Relaxed structures from a DFT study of interstitial H inside the layer in free-standing monolayer 2H-MoS2

They can include metastable forms and reference structures, such as a clean host or a free molecule. Learned potentials proposed many of the starting structures, and made any amorphous part.

A slab (HMo36S72, net moment 1 μB), relaxed in rev-vdW-DF2:
109
Lattice="19.0201 0 0 -9.5101 16.4719 0 0 0 19" pbc="T T F"
S 0.024 1.841 7.921
S 3.172 1.833 7.934
S 6.342 1.83 7.932
S 9.51 1.83 7.931
S 12.681 1.831 7.934
S 15.836 1.838 7.925
S -1.584 4.615 7.905
S 1.586 4.585 7.933
S 4.756 4.576 7.933
S 7.926 4.574 7.931
S 11.096 4.575 7.933
S 14.267 4.581 7.933
S -3.171 7.331 7.932
S 0.001 7.332 7.932
S 3.169 7.323 7.932
S 6.34 7.317 7.932
S 9.511 7.316 7.932
S 12.682 7.321 7.931
S -4.756 10.07 7.931
S -1.586 10.073 7.931
S 1.584 10.07 7.931
S 4.752 10.06 7.932
S 7.925 10.058 7.932
S 11.097 10.06 7.932
S -6.341 12.811 7.933
S -3.171 12.814 7.932
S -0.001 12.814 7.932
S 3.168 12.809 7.932
S 6.333 12.793 7.931
S 9.514 12.794 7.932
S 4.745 15.546 7.92
S 7.927 15.505 7.914
S -7.924 15.553 7.927
S -4.756 15.558 7.934
S -1.586 15.559 7.931
S 1.584 15.557 7.934
Mo 6.34 0.001 9.5
Mo 9.508 0 9.5
H 17.421 0.958 9.5
Mo 4.759 2.747 9.5
Mo 7.926 2.746 9.5
Mo 11.094 2.745 9.5
Mo -1.573 2.838 9.5
Mo 1.594 2.758 9.5
Mo 14.26 2.754 9.5
Mo -3.165 5.501 9.5
Mo -0.004 5.503 9.5
Mo 3.171 5.494 9.5
Mo 6.342 5.487 9.5
Mo 9.51 5.488 9.5
Mo 12.682 5.492 9.5
Mo -4.756 8.243 9.5
Mo -1.585 8.244 9.5
Mo 1.585 8.244 9.5
Mo 4.755 8.232 9.5
Mo 7.926 8.231 9.5
Mo 11.095 8.231 9.5
Mo -6.341 10.98 9.5
Mo -3.171 10.984 9.5
Mo -0.001 10.985 9.5
Mo 3.168 10.979 9.5
Mo 6.337 10.969 9.5
Mo 9.512 10.969 9.5
Mo -7.926 13.727 9.5
Mo -4.756 13.728 9.5
Mo -1.586 13.731 9.5
Mo 1.584 13.727 9.5
Mo 4.752 13.725 9.5
Mo 7.923 13.695 9.5
Mo 6.324 16.414 9.5
Mo 9.513 16.435 9.5
Mo -6.344 16.47 9.5
Mo 3.173 16.468 9.5
S 0.024 1.841 11.08
S 3.173 1.833 11.067
S 6.342 1.83 11.068
S 9.51 1.83 11.068
S 12.681 1.831 11.066
S 15.836 1.838 11.075
S -1.584 4.616 11.095
S 1.586 4.586 11.067
S 4.756 4.576 11.067
S 7.926 4.574 11.068
S 11.096 4.575 11.067
S 14.267 4.581 11.066
S -3.171 7.331 11.067
S 0.001 7.332 11.068
S 3.169 7.323 11.068
S 6.34 7.317 11.068
S 9.511 7.316 11.068
S 12.682 7.322 11.068
S -4.756 10.07 11.068
S -1.586 10.073 11.068
S 1.583 10.07 11.068
S 4.752 10.06 11.068
S 7.925 10.058 11.068
S 11.097 10.059 11.068
S -6.341 12.811 11.067
S -3.171 12.814 11.067
S -0.001 12.814 11.067
S 3.168 12.809 11.067
S 6.333 12.793 11.069
S 9.514 12.794 11.068
S 4.745 15.546 11.08
S 7.926 15.505 11.086
S -7.924 15.553 11.073
S -4.756 15.558 11.066
S -1.586 15.559 11.068
S 1.584 15.557 11.066

A slab (HMo36S72, charge -1, net moment 2 μB), relaxed in rev-vdW-DF2:
109
Lattice="19.0201 0 0 -9.5101 16.4719 0 0 0 19" pbc="T T F"
S 0.021 1.843 7.926
S 3.177 1.83 7.935
S 6.342 1.829 7.934
S 9.508 1.829 7.934
S 12.673 1.829 7.935
S 15.829 1.842 7.926
S -1.585 4.606 7.91
S 1.588 4.582 7.935
S 4.756 4.576 7.934
S 7.925 4.576 7.934
S 11.094 4.576 7.934
S 14.262 4.582 7.935
S -3.171 7.327 7.935
S 0.001 7.327 7.935
S 3.17 7.324 7.934
S 6.34 7.321 7.934
S 9.51 7.321 7.934
S 12.68 7.324 7.934
S -4.753 10.067 7.931
S -1.585 10.069 7.933
S 1.583 10.067 7.931
S 4.752 10.065 7.934
S 7.925 10.065 7.934
S 11.097 10.065 7.934
S -6.335 12.808 7.935
S -3.168 12.81 7.933
S -0.002 12.81 7.933
S 3.165 12.808 7.934
S 6.336 12.806 7.935
S 9.514 12.806 7.935
S -7.9 15.542 7.911
S 4.729 15.542 7.91
S 7.925 15.532 7.926
S -4.75 15.555 7.935
S -1.585 15.555 7.931
S 1.579 15.555 7.934
H 17.434 0.915 9.499
Mo 4.759 2.747 9.5
Mo 7.925 2.747 9.5
Mo 11.091 2.747 9.5
Mo -1.585 2.824 9.5
Mo 1.6 2.754 9.5
Mo 14.251 2.754 9.5
Mo -3.162 5.497 9.5
Mo -0.008 5.497 9.5
Mo 3.174 5.494 9.5
Mo 6.339 5.49 9.5
Mo 9.511 5.49 9.5
Mo 12.676 5.493 9.5
Mo -4.755 8.244 9.5
Mo -1.585 8.241 9.5
Mo 1.585 8.244 9.5
Mo 4.756 8.235 9.5
Mo 7.925 8.237 9.5
Mo 11.093 8.235 9.5
Mo -6.334 10.978 9.5
Mo -3.172 10.98 9.5
Mo 0.002 10.98 9.5
Mo 3.163 10.978 9.5
Mo 6.339 10.976 9.5
Mo 9.51 10.977 9.5
Mo -7.916 13.73 9.5
Mo -4.751 13.724 9.5
Mo -1.585 13.729 9.5
Mo 1.58 13.724 9.5
Mo 4.746 13.731 9.5
Mo 7.925 13.71 9.5
Mo -9.444 16.433 9.5
Mo 6.272 16.432 9.5
Mo -6.339 16.462 9.5
Mo -3.164 16.468 9.5
Mo -0.007 16.468 9.5
Mo 3.169 16.462 9.5
S 0.021 1.842 11.074
S 3.177 1.829 11.065
S 6.342 1.829 11.066
S 9.508 1.829 11.066
S 12.673 1.829 11.065
S 15.829 1.842 11.074
S -1.585 4.606 11.09
S 1.588 4.582 11.065
S 4.756 4.576 11.066
S 7.925 4.576 11.067
S 11.094 4.576 11.066
S 14.262 4.582 11.065
S -3.171 7.327 11.066
S 0.001 7.327 11.066
S 3.17 7.324 11.066
S 6.34 7.321 11.067
S 9.51 7.321 11.067
S 12.68 7.324 11.066
S -4.753 10.067 11.069
S -1.585 10.069 11.067
S 1.583 10.067 11.069
S 4.752 10.065 11.066
S 7.925 10.065 11.066
S 11.097 10.065 11.066
S -6.335 12.808 11.066
S -3.168 12.81 11.067
S -0.002 12.81 11.067
S 3.165 12.808 11.066
S 6.336 12.806 11.065
S 9.514 12.806 11.065
S -7.9 15.542 11.089
S 4.729 15.542 11.09
S 7.925 15.533 11.074
S -4.75 15.555 11.066
S -1.585 15.555 11.069
S 1.58 15.555 11.066
